Relaxed point defects in GaTaO4 (P2/c)

Each is one defect in a periodic cell, named by the atoms that it adds and removes. Nearby atoms may have rearranged, and its site needn't be the most stable one. Unless it was free, the lattice is the bulk crystal's, which may come from another functional.

One interstitial C atom (CGa16O64Ta16, charge +3, atomic moments summing to 0.7 μB), loosely relaxed in r2SCAN:
97
Lattice="9.1891 -5.5747 -0.0015 -9.1891 -5.5747 0.0015 0.09 -5.5747 -9.9316" pbc="T T T"
O 3.618 -11.756 -9.552
O -5.56 -11.739 -9.553
O -1.143 -14.556 -9.497
O -0.993 -11.763 -9.497
O -1.155 -8.975 -9.501
O 3.424 -8.985 -9.539
O -5.733 -8.95 -9.532
O -0.951 -6.179 -9.542
Ta 2.386 -7.33 -8.75
Ga 0.118 -15.821 -8.707
Ta -2.228 -12.961 -8.684
Ta 2.356 -12.889 -8.684
Ga 0.033 -10.255 -8.67
Ga -4.497 -10.177 -8.724
Ga 4.668 -10.243 -8.7
Ta -2.208 -7.325 -8.688
O 1.294 -14.54 -7.852
O -3.459 -11.717 -7.911
O 1.291 -8.997 -7.861
O 1.102 -11.757 -7.808
O 5.733 -11.747 -7.825
O -3.279 -8.96 -7.843
O 5.892 -8.988 -7.823
O 1.136 -6.213 -7.844
O -5.627 -10.464 -7.11
O 3.603 -10.513 -7.05
O -5.793 -7.709 -7.05
O 3.394 -7.717 -7.074
O -0.956 -4.977 -7.066
O -1.283 -13.302 -6.964
O -0.996 -10.518 -7.013
O -1.182 -7.73 -7.037
Ga -4.578 -11.879 -6.428
Ta 6.982 -9.452 -6.26
Ta 2.302 -9.356 -6.321
Ga 0.033 -12.063 -6.194
Ta -6.873 -9.312 -6.204
Ta -2.257 -9.339 -6.207
Ga -4.536 -6.487 -6.203
Ga 0.081 -6.489 -6.214
O 1.284 -13.307 -5.353
O -3.559 -10.523 -5.375
O 1.142 -10.48 -5.332
O 5.731 -10.541 -5.338
O -3.293 -7.73 -5.334
O 1.329 -7.748 -5.335
O 5.594 -7.743 -5.334
O 1.155 -4.987 -5.316
O -1.041 -11.805 -4.574
O -5.795 -9.043 -4.566
O -1.2 -9 -4.556
O 3.665 -8.92 -4.588
O 3.741 -6.666 -4.594
O -5.59 -6.2 -4.555
O -0.978 -6.191 -4.572
O -1.261 -3.383 -4.595
C 4.481 -7.822 -4.527
Ga 0.009 -10.285 -3.738
Ga -4.469 -10.152 -3.68
Ta -6.845 -7.364 -3.701
Ta -2.212 -7.372 -3.713
Ga -4.451 -4.818 -3.659
Ga -0.012 -4.618 -3.729
Ta 2.065 -7.388 -3.579
Ta 7.003 -7.376 -3.593
O 1.093 -11.764 -2.888
O 1.276 -8.99 -2.903
O 5.927 -9.016 -2.867
O 5.707 -6.164 -2.872
O 1.259 -3.409 -2.879
O -3.275 -8.967 -2.845
O -3.478 -6.252 -2.82
O 1.019 -6.124 -2.799
O 3.541 -4.97 -2.168
O -1.006 -10.523 -2.089
O -5.814 -7.752 -2.079
O -1.192 -7.735 -2.06
O 3.338 -7.716 -2.109
O -5.61 -4.941 -2.094
O -1.046 -4.927 -2.078
O -1.181 -2.133 -2.052
Ta -2.253 -9.38 -1.211
Ta 2.374 -9.364 -1.195
Ga -4.572 -6.527 -1.219
Ga -0.041 -6.462 -1.163
Ga 4.605 -6.46 -1.248
Ta -2.286 -3.81 -1.175
Ta 2.297 -3.822 -1.246
Ga 0.063 -0.868 -1.224
O 1.095 -10.516 -0.394
O -3.34 -7.756 -0.375
O 1.254 -7.729 -0.401
O 5.855 -7.722 -0.406
O -3.546 -4.959 -0.4
O 1.045 -4.949 -0.36
O 5.652 -4.943 -0.395
O 1.252 -2.166 -0.419

One interstitial Mg atom (Ga16MgO64Ta16, charge +2), loosely relaxed in r2SCAN:
97
Lattice="9.1891 -5.5747 -0.0015 -9.1891 -5.5747 0.0015 0.09 -5.5747 -9.9316" pbc="T T T"
O -5.734 -8.979 -9.562
O -1.153 -14.555 -9.523
O -5.565 -11.77 -9.526
O -0.98 -11.755 -9.515
O 3.627 -11.764 -9.542
O -1.175 -8.984 -9.533
O 3.447 -8.983 -9.528
O -0.955 -6.183 -9.541
Ga 0.08 -15.802 -8.692
Ta -2.22 -12.929 -8.69
Ta 2.38 -12.928 -8.695
Ga -4.52 -10.241 -8.685
Ga 0.08 -10.209 -8.692
Ga 4.681 -10.241 -8.7
Ta -2.213 -7.348 -8.713
Ta 2.373 -7.348 -8.673
O 1.314 -14.555 -7.861
O 1.141 -11.753 -7.87
O 5.726 -11.77 -7.857
O -3.286 -8.983 -7.855
O 1.336 -8.983 -7.851
O -3.465 -11.764 -7.841
O 5.895 -8.979 -7.82
O 1.116 -6.182 -7.842
O -5.6 -10.524 -7.057
O -0.974 -10.497 -7.066
O 3.62 -10.546 -7.067
O -5.78 -7.753 -7.062
O -1.2 -7.721 -7.064
O -1.2 -13.288 -7.031
O 3.419 -7.727 -7.022
O -0.997 -4.91 -7.041
Ga 0.103 -12.035 -6.273
Ta -6.858 -9.373 -6.209
Ta -2.247 -9.363 -6.224
Ta 2.391 -9.385 -6.242
Ta 6.925 -9.34 -6.214
Ga -4.525 -6.517 -6.24
Ga -0.003 -6.441 -6.24
Ga 4.658 -6.432 -6.243
O 1.281 -13.316 -5.379
O -3.515 -10.514 -5.358
O 1.144 -10.512 -5.371
O 5.709 -10.523 -5.357
O -3.292 -7.736 -5.366
O 1.218 -7.743 -5.408
O 5.896 -7.697 -5.27
O 1.116 -4.991 -5.316
O -0.945 -11.696 -4.652
O -5.816 -9.027 -4.575
O -1.197 -8.985 -4.575
O 3.396 -9.034 -4.555
O -5.6 -6.27 -4.607
O -1.02 -6.187 -4.558
O -1.171 -3.362 -4.551
O 3.561 -6.317 -4.531
Ta 2.033 -7.313 -3.76
Ga -4.56 -10.235 -3.726
Ga 0.068 -10.218 -3.749
Mg 4.63 -7.795 -3.727
Ta -6.874 -7.392 -3.724
Ta -2.246 -7.392 -3.73
Ta 7.227 -7.312 -3.696
Ga -4.559 -4.889 -3.725
Ga 0.003 -4.644 -3.704
O 1.091 -11.762 -2.894
O -3.302 -9.027 -2.876
O 5.863 -9.034 -2.899
O 1.242 -8.937 -2.901
O 5.698 -6.316 -2.922
O 1.269 -3.411 -2.877
O -3.517 -6.27 -2.843
O 1.016 -6.122 -2.802
O 3.363 -7.698 -2.185
O -1.047 -10.568 -2.139
O -5.827 -7.737 -2.087
O -1.211 -7.743 -2.076
O -5.639 -4.949 -2.096
O -1.074 -4.938 -2.083
O 3.584 -4.94 -2.096
O -1.148 -2.169 -2.046
Ta -2.26 -9.372 -1.242
Ta 2.336 -9.34 -1.239
Ga -4.595 -6.518 -1.21
Ga -0.033 -6.461 -1.181
Ga 4.603 -6.431 -1.21
Ta -2.319 -3.811 -1.211
Ta 2.319 -3.788 -1.227
Ga 0.073 -0.866 -1.213
O 1.066 -10.484 -0.413
O -3.338 -7.753 -0.391
O 1.27 -7.713 -0.423
O 5.841 -7.727 -0.434
O -3.55 -4.971 -0.387
O 1.043 -4.923 -0.389
O 5.67 -4.948 -0.397
O 1.27 -2.146 -0.39

One interstitial Mg atom (Ga16MgO64Ta16), loosely relaxed in r2SCAN:
97
Lattice="9.1891 -5.5747 -0.0015 -9.1891 -5.5747 0.0015 0.09 -5.5747 -9.9316" pbc="T T T"
O 3.614 -11.782 -9.555
O -5.743 -8.972 -9.575
O -1.143 -14.551 -9.522
O -5.547 -11.777 -9.527
O -0.957 -11.769 -9.515
O -1.157 -8.978 -9.463
O 3.474 -9.002 -9.514
O -0.937 -6.157 -9.485
Ga -4.451 -10.233 -8.767
Ga 0.069 -15.797 -8.665
Ta -2.21 -12.927 -8.702
Ta 2.349 -12.926 -8.696
Ga 4.704 -10.287 -8.707
Ga 0.052 -10.223 -8.684
Ta -2.168 -7.403 -8.74
Ta 2.401 -7.335 -8.662
O 1.32 -14.561 -7.859
O -3.456 -11.771 -7.864
O 5.728 -11.814 -7.882
O 1.329 -8.994 -7.869
O 5.903 -9.001 -7.871
O 1.118 -11.779 -7.83
O -3.294 -8.995 -7.836
O 1.131 -6.187 -7.833
O 3.608 -10.569 -7.091
O -5.581 -10.531 -7.092
O -5.782 -7.766 -7.073
O -1.201 -13.303 -7.045
O -0.987 -10.527 -7.039
O 3.417 -7.754 -7.027
O -1.207 -7.732 -7.034
O -0.999 -4.899 -7.024
Ta 2.363 -9.422 -6.266
Ga -4.509 -6.538 -6.271
Ga -0.021 -6.436 -6.252
Ga 4.668 -6.443 -6.275
Ga 0.04 -12.067 -6.183
Ta -6.826 -9.391 -6.213
Ta -2.258 -9.385 -6.219
Ta 6.879 -9.324 -6.216
O 1.303 -13.349 -5.368
O 5.687 -10.561 -5.409
O -3.527 -10.535 -5.362
O 1.127 -10.532 -5.382
O -3.302 -7.759 -5.364
O 1.19 -7.761 -5.441
O 5.838 -7.731 -5.378
O 1.129 -5.001 -5.333
O -5.791 -9.056 -4.579
O 3.338 -9.05 -4.587
O -1.207 -9.018 -4.569
O -5.605 -6.292 -4.634
O 3.527 -6.336 -4.554
O -1.011 -6.219 -4.561
O -1.174 -3.444 -4.57
O -0.925 -11.807 -4.538
Mg 4.605 -7.813 -3.818
Ta 2.015 -7.367 -3.792
Ga -4.591 -4.923 -3.755
Ga -4.547 -10.283 -3.72
Ga 0.015 -10.321 -3.75
Ta -6.868 -7.408 -3.705
Ta -2.239 -7.414 -3.736
Ga 0.034 -4.672 -3.723
Ta 7.141 -7.549 -3.551
O 5.739 -9.124 -3.004
O 1.165 -11.748 -2.871
O -3.297 -9.054 -2.882
O 1.214 -8.969 -2.915
O 5.655 -6.365 -2.914
O -3.529 -6.299 -2.891
O 1.296 -3.429 -2.878
O 1.032 -6.149 -2.819
O 3.351 -7.724 -2.213
O -1.003 -10.512 -2.075
O -5.792 -7.737 -2.081
O -1.217 -7.728 -2.076
O -5.673 -4.966 -2.111
O -1.023 -4.935 -2.112
O 3.582 -4.949 -2.092
O -0.978 -2.08 -1.903
Ta -2.228 -3.656 -1.369
Ta 2.35 -9.333 -1.26
Ta -2.259 -9.37 -1.237
Ga -4.532 -6.445 -1.209
Ga -0.042 -6.429 -1.199
Ga 4.596 -6.449 -1.226
Ta 2.344 -3.781 -1.207
Ga 0.14 -0.811 -1.165
O 1.093 -10.47 -0.374
O -3.33 -7.752 -0.401
O 1.258 -7.704 -0.433
O 5.841 -7.705 -0.442
O 5.671 -4.961 -0.413
O -3.534 -4.937 -0.443
O 1.061 -4.92 -0.382
O 1.327 -2.149 -0.374

One interstitial Mg atom (Ga16MgO64Ta16, charge +1, atomic moments summing to 0.8 μB), loosely relaxed in r2SCAN:
97
Lattice="9.1891 -5.5747 -0.0015 -9.1891 -5.5747 0.0015 0.09 -5.5747 -9.9316" pbc="T T T"
O -5.734 -8.989 -9.569
O -1.148 -14.57 -9.528
O -5.559 -11.788 -9.533
O -0.974 -11.77 -9.521
O 3.628 -11.779 -9.543
O -1.17 -8.995 -9.531
O 3.457 -9 -9.532
O -0.952 -6.196 -9.53
Ga 0.082 -15.819 -8.694
Ta -2.219 -12.945 -8.691
Ta 2.379 -12.948 -8.701
Ga -4.521 -10.259 -8.703
Ga 4.685 -10.259 -8.702
Ga 0.078 -10.227 -8.702
Ta -2.209 -7.373 -8.713
Ta 2.378 -7.368 -8.666
O 1.314 -14.569 -7.866
O -3.459 -11.775 -7.852
O 1.142 -11.773 -7.874
O 5.726 -11.789 -7.862
O -3.293 -9.002 -7.864
O 1.327 -9.005 -7.87
O 5.897 -8.994 -7.835
O 1.117 -6.197 -7.846
O 3.621 -10.554 -7.071
O -5.601 -10.535 -7.069
O -0.974 -10.512 -7.07
O -5.777 -7.763 -7.065
O -1.197 -7.729 -7.055
O -1.193 -13.297 -7.035
O 3.429 -7.733 -7.018
O -0.994 -4.918 -7.041
Ga 0.105 -12.042 -6.267
Ta 2.388 -9.383 -6.255
Ta -6.851 -9.384 -6.214
Ta -2.246 -9.375 -6.236
Ta 6.926 -9.343 -6.217
Ga -4.525 -6.523 -6.246
Ga 0.002 -6.452 -6.24
Ga 4.665 -6.44 -6.248
O 1.285 -13.332 -5.384
O -3.513 -10.524 -5.36
O 1.143 -10.524 -5.385
O 5.707 -10.534 -5.37
O 1.214 -7.761 -5.417
O -3.295 -7.746 -5.37
O 5.895 -7.711 -5.285
O 1.121 -5.003 -5.324
O -0.937 -11.721 -4.647
O -5.809 -9.043 -4.579
O -1.197 -8.997 -4.579
O 3.396 -9.043 -4.556
O -5.598 -6.284 -4.612
O -1.018 -6.2 -4.558
O -1.159 -3.386 -4.559
O 3.563 -6.33 -4.533
Ga 0.06 -10.247 -3.76
Ta 2.038 -7.342 -3.757
Ga -4.558 -10.26 -3.729
Mg 4.635 -7.805 -3.739
Ta -6.873 -7.407 -3.724
Ta -2.244 -7.411 -3.737
Ta 7.228 -7.35 -3.682
Ga -4.559 -4.901 -3.735
Ga 0.013 -4.663 -3.711
O 1.099 -11.778 -2.897
O 5.864 -9.052 -2.917
O -3.304 -9.042 -2.882
O 1.231 -8.969 -2.91
O -3.512 -6.282 -2.852
O 5.7 -6.333 -2.923
O 1.273 -3.428 -2.886
O 1.017 -6.143 -2.808
O 3.377 -7.713 -2.181
O -1.045 -10.573 -2.134
O -1.21 -7.755 -2.079
O -5.817 -7.746 -2.091
O -5.634 -4.959 -2.103
O -1.064 -4.95 -2.089
O 3.585 -4.95 -2.097
O -1.126 -2.171 -2.018
Ta 2.335 -9.349 -1.257
Ta -2.257 -9.384 -1.247
Ga -4.587 -6.521 -1.213
Ga -0.032 -6.47 -1.19
Ga 4.606 -6.445 -1.214
Ta -2.309 -3.809 -1.231
Ta 2.321 -3.792 -1.227
Ga 0.08 -0.875 -1.208
O 1.07 -10.496 -0.413
O -3.337 -7.764 -0.397
O 1.269 -7.724 -0.43
O 5.84 -7.74 -0.435
O -3.546 -4.977 -0.399
O 5.673 -4.963 -0.401
O 1.048 -4.94 -0.399
O 1.276 -2.163 -0.396

One interstitial B atom (BGa16O64Ta16, charge +3), loosely relaxed in r2SCAN:
97
Lattice="9.1891 -5.5747 -0.0015 -9.1891 -5.5747 0.0015 0.09 -5.5747 -9.9316" pbc="T T T"
O -1.155 -14.564 -9.512
O -5.554 -11.756 -9.539
O -0.988 -11.764 -9.51
O 3.625 -11.762 -9.547
O -5.732 -8.981 -9.515
O -1.157 -9.023 -9.526
O 3.422 -8.987 -9.535
O -0.963 -6.208 -9.545
Ga 0.098 -15.813 -8.696
Ta -2.218 -12.956 -8.678
Ta 2.377 -12.921 -8.694
Ga 0.092 -10.278 -8.668
Ga -4.503 -10.227 -8.69
Ga 4.665 -10.232 -8.698
Ta -2.228 -7.312 -8.655
Ta 2.377 -7.333 -8.725
O -3.456 -11.739 -7.877
O -3.264 -8.971 -7.856
O 1.311 -8.992 -7.855
O 1.306 -14.56 -7.844
O 1.134 -11.768 -7.826
O 5.721 -11.746 -7.836
O 5.9 -8.989 -7.817
O 1.128 -6.203 -7.838
O 3.605 -10.528 -7.058
O -1.176 -7.727 -7.054
O 3.402 -7.717 -7.055
O -0.969 -4.96 -7.054
O -1.24 -13.3 -6.983
O -5.602 -10.522 -7.046
O -0.972 -10.506 -7.043
O -5.779 -7.743 -7.048
Ta 2.344 -9.351 -6.289
Ga 4.642 -6.396 -6.322
Ga 0.085 -12.056 -6.23
Ta -2.24 -9.362 -6.204
Ta 6.964 -9.42 -6.233
Ta -6.856 -9.344 -6.205
Ga -4.543 -6.509 -6.217
Ga 0.075 -6.477 -6.205
O 1.279 -13.324 -5.356
O 5.719 -10.558 -5.361
O -3.525 -10.534 -5.359
O -3.286 -7.741 -5.356
O 1.162 -10.481 -5.339
O 1.331 -7.723 -5.334
O 5.714 -7.748 -5.334
O 1.149 -4.989 -5.303
O -0.989 -11.717 -4.636
O -5.801 -9.069 -4.555
O -1.19 -8.977 -4.567
O 3.582 -9.001 -4.603
O -5.607 -6.271 -4.586
O -0.999 -6.176 -4.577
O -1.278 -3.363 -4.537
O 3.859 -6.71 -4.397
B 4.652 -8.036 -4.343
Ga -4.48 -10.189 -3.685
Ga 0.059 -10.227 -3.739
Ta -6.873 -7.399 -3.7
Ta -2.232 -7.356 -3.725
Ta 7.075 -7.258 -3.673
Ga -4.566 -4.881 -3.716
Ga -0.014 -4.622 -3.724
Ta 2.125 -7.357 -3.608
O 5.476 -8.673 -3.218
O 1.077 -11.777 -2.891
O 1.302 -8.976 -2.901
O -3.292 -8.949 -2.858
O 1.251 -3.412 -2.87
O -3.487 -6.198 -2.839
O 1.005 -6.129 -2.811
O 5.773 -6.118 -2.845
O -1.004 -10.52 -2.109
O -5.821 -7.754 -2.077
O -1.206 -7.721 -2.075
O -5.638 -4.968 -2.09
O 3.546 -4.969 -2.147
O -1.128 -4.867 -2.12
O -1.231 -2.152 -2.081
O 3.303 -7.71 -2.041
Ga 4.603 -6.447 -1.255
Ta -2.265 -9.372 -1.228
Ta 2.367 -9.365 -1.193
Ga -4.575 -6.514 -1.22
Ga -0.039 -6.47 -1.18
Ta 2.307 -3.812 -1.239
Ga 0.062 -0.856 -1.221
Ta -2.269 -3.742 -1.12
O 1.076 -10.511 -0.386
O -3.335 -7.739 -0.382
O 1.237 -7.74 -0.38
O 5.857 -7.715 -0.427
O -3.56 -4.917 -0.426
O 1.027 -4.944 -0.389
O 5.65 -4.931 -0.39
O 1.244 -2.162 -0.408

One interstitial B atom (BGa16O64Ta16, charge +1), loosely relaxed in r2SCAN:
97
Lattice="9.1891 -5.5747 -0.0015 -9.1891 -5.5747 0.0015 0.09 -5.5747 -9.9316" pbc="T T T"
O -1.164 -14.576 -9.55
O -5.565 -11.755 -9.548
O -0.973 -11.783 -9.511
O 3.601 -11.757 -9.518
O -5.755 -8.966 -9.532
O -1.142 -8.994 -9.464
O 3.413 -8.984 -9.527
O -0.969 -6.195 -9.541
Ga 0.077 -15.826 -8.721
Ta -2.223 -12.979 -8.721
Ta 2.337 -12.907 -8.685
Ga 0.057 -10.266 -8.658
Ga -4.476 -10.176 -8.745
Ga 4.657 -10.239 -8.667
Ta -2.209 -7.349 -8.667
Ta 2.368 -7.331 -8.741
O 1.289 -14.56 -7.858
O -3.449 -11.724 -7.947
O 5.906 -9 -7.866
O 1.098 -11.782 -7.794
O 5.719 -11.773 -7.822
O -3.272 -8.97 -7.821
O 1.324 -9.007 -7.822
O 1.122 -6.211 -7.839
O -5.612 -10.462 -7.114
O 3.397 -7.694 -7.079
O -0.973 -4.962 -7.07
O -1.231 -13.317 -7.036
O -0.984 -10.51 -7.027
O 3.61 -10.5 -7.025
O -5.8 -7.713 -7.049
O -1.17 -7.725 -7.02
Ga -4.558 -11.895 -6.435
Ta 2.344 -9.324 -6.252
Ga -0.014 -12.068 -6.16
Ta -2.235 -9.355 -6.185
Ta 6.973 -9.402 -6.247
Ta -6.868 -9.32 -6.212
Ga -4.533 -6.49 -6.203
Ga 0.071 -6.47 -6.202
O 5.706 -7.712 -5.549
O 1.282 -13.311 -5.357
O -3.545 -10.509 -5.387
O 5.723 -10.533 -5.363
O 1.154 -10.467 -5.33
O -3.291 -7.728 -5.347
O 1.355 -7.713 -5.331
O 1.141 -4.969 -5.329
O -1.101 -11.76 -4.597
O -5.804 -9.052 -4.563
O -1.187 -8.978 -4.553
O -5.605 -6.211 -4.564
O -0.985 -6.186 -4.568
O -1.262 -3.398 -4.589
O 3.711 -8.859 -4.545
B 4.698 -7.736 -4.48
O 3.808 -6.518 -4.544
Ga -0.018 -10.324 -3.751
Ga 4.682 -10.375 -3.688
Ga -4.507 -10.23 -3.696
Ta -6.857 -7.382 -3.701
Ta -2.226 -7.362 -3.713
Ta 6.75 -7.412 -3.656
Ga -0.02 -4.618 -3.728
Ta 2.186 -7.368 -3.605
O 1.078 -11.796 -2.891
O -3.311 -8.957 -2.883
O 1.329 -8.988 -2.932
O -3.511 -6.261 -2.852
O 1.259 -3.419 -2.875
O 1.051 -6.153 -2.831
O -3.261 -3.591 -2.839
O 5.806 -5.994 -2.704
O -0.954 -10.484 -2.065
O -5.825 -7.749 -2.072
O -1.213 -7.743 -2.074
O 3.372 -7.713 -2.063
O -5.64 -4.965 -2.087
O -1.013 -4.952 -2.065
O 3.525 -4.972 -2.126
O -1.274 -2.156 -2.021
Ta -2.306 -9.424 -1.265
Ga -0.006 -0.917 -1.258
Ta 2.34 -9.381 -1.207
Ga -4.565 -6.495 -1.222
Ga -0.037 -6.475 -1.195
Ga 4.614 -6.452 -1.199
Ta -2.241 -3.764 -1.204
Ta 2.294 -3.814 -1.232
O 1.085 -10.542 -0.393
O -3.348 -7.759 -0.415
O 1.24 -7.739 -0.408
O 5.826 -7.735 -0.356
O 1.058 -4.96 -0.353
O -3.54 -4.936 -0.412
O 1.227 -2.172 -0.409
O 5.627 -4.928 -0.334

One interstitial B atom (BGa16O64Ta16, charge -1), loosely relaxed in r2SCAN:
97
Lattice="9.1891 -5.5747 -0.0015 -9.1891 -5.5747 0.0015 0.09 -5.5747 -9.9316" pbc="T T T"
O -1.168 -14.535 -9.52
O -5.572 -11.805 -9.525
O -0.949 -11.77 -9.539
O 3.583 -11.778 -9.486
O -5.778 -8.989 -9.534
O 3.464 -9.02 -9.523
O -0.957 -6.143 -9.509
O -1.153 -8.987 -9.442
Ga -4.513 -10.319 -8.752
Ga 0.017 -15.856 -8.684
Ta 2.308 -12.957 -8.693
Ta -2.222 -12.898 -8.721
Ga 4.679 -10.293 -8.674
Ga 0.07 -10.237 -8.704
Ta 2.366 -7.362 -8.667
Ta -2.221 -7.477 -8.607
O -3.44 -9.033 -7.953
O 1.296 -14.573 -7.855
O 5.9 -9.015 -7.89
O -3.491 -11.828 -7.802
O 1.112 -11.767 -7.836
O 5.691 -11.795 -7.843
O 1.314 -8.99 -7.846
O 1.214 -6.139 -7.822
O -1.213 -13.278 -7.055
O -0.986 -10.496 -7.068
O -5.554 -10.549 -6.981
O 3.578 -10.525 -7.045
O 3.412 -7.773 -7.036
O -5.816 -7.737 -7.044
O -0.982 -7.567 -7.011
O -0.952 -4.872 -7.004
Ta -2.137 -9.081 -6.446
Ta 6.866 -9.345 -6.251
Ga -0.009 -12.009 -6.227
Ta -6.813 -9.359 -6.249
Ta 2.326 -9.382 -6.201
Ga 4.655 -6.562 -6.207
Ga -4.545 -6.497 -6.235
Ga 0.143 -6.362 -6.164
O 1.22 -13.282 -5.355
O 5.688 -10.56 -5.388
O 5.87 -7.811 -5.38
O -3.305 -7.743 -5.399
O -3.308 -10.532 -5.297
O 1.041 -10.518 -5.343
O 1.342 -7.705 -5.35
O 1.163 -4.929 -5.307
O -1.217 -11.695 -4.564
O -5.808 -8.958 -4.594
O 3.362 -9.016 -4.569
O -5.666 -6.238 -4.623
O -1.14 -3.469 -4.574
O -1.192 -8.965 -4.529
O -0.98 -6.191 -4.534
O 3.672 -6.189 -4.539
B -2.513 -11.223 -4.418
Ga 4.534 -10.381 -3.771
Ga 0.046 -10.155 -3.69
Ga -4.67 -10.146 -3.692
Ta -6.939 -7.351 -3.716
Ta -2.223 -7.394 -3.747
Ta 2.381 -7.362 -3.726
Ga 0.083 -4.729 -3.681
Ta 6.96 -7.876 -3.498
O 6.013 -6.076 -3.251
O 1.031 -11.745 -2.906
O 5.64 -9.173 -2.891
O -3.339 -9.018 -2.874
O 1.298 -8.945 -2.874
O -3.559 -6.289 -2.932
O 1.133 -6.219 -2.857
O 1.302 -3.435 -2.886
O -1.003 -10.448 -2.077
O -5.83 -7.741 -2.099
O -1.247 -7.721 -2.067
O 3.422 -7.729 -2.077
O -5.717 -5.018 -2.101
O -1.009 -4.95 -2.095
O 3.6 -4.996 -2.065
O -1.046 -2.152 -1.944
Ga -4.55 -6.463 -1.259
Ga -0.01 -6.46 -1.256
Ta -2.272 -3.72 -1.287
Ta -2.296 -9.366 -1.213
Ta 2.329 -9.372 -1.236
Ta 2.334 -3.767 -1.212
Ga 0.001 -0.833 -1.157
Ga 4.544 -6.504 -1.111
O 5.85 -7.717 -0.541
O 1.074 -10.497 -0.388
O -3.366 -7.767 -0.396
O 1.231 -7.712 -0.416
O -3.538 -5.043 -0.402
O 5.632 -4.986 -0.431
O 1.072 -4.931 -0.399
O 1.292 -2.167 -0.389

One interstitial B atom (BGa16O64Ta16, atomic moments summing to 0.8 μB), loosely relaxed in r2SCAN:
97
Lattice="9.1891 -5.5747 -0.0015 -9.1891 -5.5747 0.0015 0.09 -5.5747 -9.9316" pbc="T T T"
O -1.17 -14.541 -9.522
O -5.575 -11.792 -9.514
O -0.946 -11.772 -9.538
O 3.587 -11.765 -9.486
O -5.763 -8.982 -9.526
O 3.454 -9.009 -9.524
O -0.966 -6.147 -9.522
O -1.162 -8.981 -9.426
Ga 0.034 -15.828 -8.679
Ta -2.221 -12.896 -8.717
Ta 2.323 -12.945 -8.681
Ga -4.501 -10.293 -8.728
Ga 4.672 -10.273 -8.679
Ga 0.071 -10.24 -8.705
Ta -2.216 -7.422 -8.701
Ta 2.367 -7.36 -8.674
O 1.305 -14.567 -7.851
O 5.707 -11.801 -7.852
O -3.39 -9.001 -7.907
O 5.901 -9.012 -7.889
O -3.483 -11.815 -7.799
O 1.113 -11.763 -7.83
O 1.306 -8.991 -7.848
O 1.178 -6.154 -7.829
O -1.208 -13.283 -7.056
O -0.991 -10.5 -7.055
O -5.542 -10.539 -6.992
O 3.585 -10.526 -7.049
O 3.399 -7.774 -7.042
O -5.807 -7.736 -7.04
O -1.045 -7.604 -7.041
O -0.965 -4.893 -7.019
Ta -2.128 -9.112 -6.396
Ta 6.869 -9.346 -6.252
Ga 0.003 -12.027 -6.22
Ta -6.815 -9.362 -6.241
Ta 2.318 -9.391 -6.211
Ga 4.646 -6.576 -6.216
Ga -4.542 -6.495 -6.234
Ga 0.117 -6.386 -6.181
O 1.229 -13.293 -5.355
O 5.689 -10.56 -5.383
O 5.87 -7.813 -5.387
O -3.303 -7.74 -5.388
O 1.323 -7.71 -5.359
O -3.295 -10.534 -5.289
O 1.04 -10.526 -5.344
O 1.161 -4.946 -5.324
O -1.215 -11.706 -4.553
O -5.806 -8.96 -4.59
O 3.354 -9.016 -4.577
O -5.659 -6.231 -4.62
O -0.984 -6.21 -4.55
O -1.138 -3.488 -4.58
O -1.201 -8.979 -4.545
O 3.669 -6.188 -4.548
B -2.513 -11.239 -4.404
Ga 4.526 -10.365 -3.767
Ga -4.676 -10.151 -3.687
Ga 0.059 -10.156 -3.688
Ta -6.926 -7.353 -3.718
Ta -2.243 -7.376 -3.728
Ta 2.375 -7.367 -3.739
Ga 0.095 -4.74 -3.695
Ta 6.966 -7.892 -3.509
O 6.005 -6.082 -3.24
O 1.036 -11.746 -2.909
O 5.635 -9.166 -2.871
O -3.338 -9.013 -2.882
O 1.304 -8.946 -2.868
O -3.56 -6.272 -2.916
O 1.132 -6.223 -2.861
O 1.3 -3.437 -2.889
O -1.001 -10.448 -2.077
O -5.833 -7.739 -2.098
O -1.241 -7.725 -2.075
O 3.418 -7.724 -2.082
O -5.719 -5.016 -2.096
O -1.003 -4.973 -2.105
O 3.596 -4.989 -2.066
O -1.061 -2.15 -1.933
Ta -2.241 -3.751 -1.283
Ta -2.296 -9.363 -1.219
Ta 2.335 -9.365 -1.225
Ga -4.566 -6.456 -1.239
Ga 0.007 -6.473 -1.249
Ta 2.322 -3.764 -1.215
Ga 0.026 -0.832 -1.191
Ga 4.525 -6.489 -1.124
O 5.854 -7.687 -0.519
O 1.068 -10.498 -0.379
O -3.361 -7.759 -0.398
O 1.243 -7.714 -0.403
O -3.552 -5.021 -0.387
O 5.634 -4.983 -0.432
O 1.068 -4.932 -0.4
O 1.285 -2.159 -0.394
